Relaxed structures: Imma NiFe2O4(011) [spinel (111)] on P63/mmc WSe2(0001)

2 cells of NiFe2O4(011) on 6 of WSe2(0001), with [1-11] along [1-100]; the film is strained by −2.1% and −2.5% in the plane and +1.5% along its normal. The learned potential PET-MAD placed the film on the substrate, for up to three pairs of terminations. DFT then relaxed up to 6 Å on each side of the interface, with the rest of the substrate held and the rest of the film rigid, and the same atoms of each slab alone.

The strained slab of Imma NiFe2O4(011) [spinel (111)] alone (40 Fe, 20 Ni and 80 O atoms), relaxed in r2SCAN+rVV10:
140
Lattice="0 5.7146 0 -9.8979 0 0 0 0 38.4" pbc="T T F"
O -0.159 0.493 7.247
O -1.917 2.402 7.25
O -4.966 2.518 7.3
O -3.334 5.329 7.26
Fe -3.364 3.503 7.608
Ni -0.042 2.365 7.77
O -8.244 3.339 8.086
Ni -4.769 0.696 8.16
Fe -1.959 0.674 8.192
Fe -9.159 5.014 8.239
Fe -6.332 3.231 8.427
O -5.739 4.838 9.229
O -0.796 1.831 9.524
O -3.331 3.37 9.538
O -0.654 4.58 9.475
O -8.305 0.287 9.61
O -3.372 0.621 9.557
O -5.888 1.84 9.598
Fe -1.665 3.256 10.514
Fe -6.598 0.333 10.573
Ni -4.138 4.807 10.631
Ni -9.149 1.782 10.678
Fe -4.194 1.944 10.692
Fe -9.241 4.801 10.932
O -5.023 0.468 11.821
O -7.51 1.743 11.798
O -2.558 1.964 11.844
O -4.915 3.349 11.85
O -0.032 3.261 11.818
O -2.511 4.631 11.818
O -7.495 4.719 11.819
O -0.02 0.482 11.976
Fe -1.792 0.442 12.532
Fe -6.631 3.22 12.51
Ni -8.271 0.441 13.116
Ni -3.322 3.298 13.116
Fe -5.04 0.454 13.704
Fe -0.091 3.311 13.704
O -6.736 0.439 14.38
O -1.627 0.419 14.398
O -9.043 1.833 14.366
O -4.19 1.953 14.363
O -6.576 3.276 14.398
O -1.787 3.297 14.38
O -4.094 4.69 14.366
O -9.139 4.81 14.363
Fe -0.016 0.428 15.54
Fe -7.44 1.858 15.54
Ni -2.49 1.857 15.541
Fe -4.965 3.286 15.54
Ni -7.439 4.715 15.541
Fe -2.491 4.715 15.54
O -8.303 0.438 16.681
O -3.193 0.418 16.7
O -0.791 1.761 16.717
O -5.836 1.881 16.714
O -8.142 3.275 16.7
O -3.354 3.295 16.681
O -5.74 4.618 16.717
O -0.887 4.738 16.714
Fe -4.888 0.403 17.374
Fe -9.837 3.26 17.374
Ni -1.658 0.416 17.965
Ni -6.607 3.273 17.965
Fe -8.325 0.429 18.554
Fe -3.376 3.286 18.554
O -4.912 0.394 19.248
O -0.123 0.414 19.23
O -2.429 1.807 19.216
O -7.475 1.928 19.213
O -9.86 3.251 19.248
O -5.072 3.272 19.23
O -7.378 4.665 19.216
O -2.526 4.785 19.213
Fe -3.301 0.403 20.39
Ni -5.775 1.832 20.39
Fe -0.826 1.833 20.39
Fe -8.249 3.26 20.39
Fe -5.775 4.69 20.39
Ni -0.826 4.689 20.39
O -6.478 0.393 21.55
O -1.69 0.412 21.531
O -6.639 3.27 21.531
O -1.529 3.25 21.55
O -4.076 1.736 21.567
O -9.121 1.856 21.563
O -9.025 4.593 21.567
O -4.172 4.713 21.563
Fe -8.173 0.378 22.224
Fe -3.224 3.235 22.224
Ni -4.943 0.391 22.815
Ni -9.892 3.248 22.815
Fe -1.712 0.404 23.404
Fe -6.661 3.261 23.404
O -8.196 0.369 24.098
O -3.408 0.389 24.08
O -5.714 1.782 24.066
O -0.862 1.902 24.062
O -8.357 3.246 24.08
O -3.247 3.226 24.098
O -0.765 4.639 24.066
O -5.81 4.76 24.062
Fe -6.585 0.378 25.24
Ni -9.06 1.807 25.24
Fe -4.111 1.807 25.24
Fe -1.636 3.235 25.24
Fe -9.06 4.665 25.24
Ni -4.111 4.664 25.24
O -9.773 0.33 26.388
O -4.957 0.406 26.378
O -7.419 1.687 26.392
O -2.506 1.871 26.368
O -4.824 3.187 26.388
O -0.007 3.263 26.378
O -2.47 4.545 26.391
O -7.455 4.728 26.368
Fe -1.615 0.345 26.961
Fe -6.563 3.203 26.96
Ni -8.233 0.372 27.711
Ni -3.284 3.229 27.71
Fe -4.975 0.435 28.255
Fe -0.025 3.291 28.255
O -1.648 0.405 28.778
O -6.595 3.263 28.777
O -6.633 0.418 29.032
O -9.068 1.819 28.99
O -4.128 1.862 29.021
O -1.684 3.275 29.03
O -9.077 4.719 29.022
O -4.119 4.677 28.986
Fe -0.021 0.375 30.085
Fe -7.413 1.821 30.102
Fe -4.971 3.234 30.082
Fe -2.463 4.679 30.097
Ni -2.466 1.794 30.174
Ni -7.414 4.649 30.175
O -8.327 0.501 31.08
O -3.378 3.361 31.077
O -1.564 0.228 31.155
O -6.513 3.084 31.155
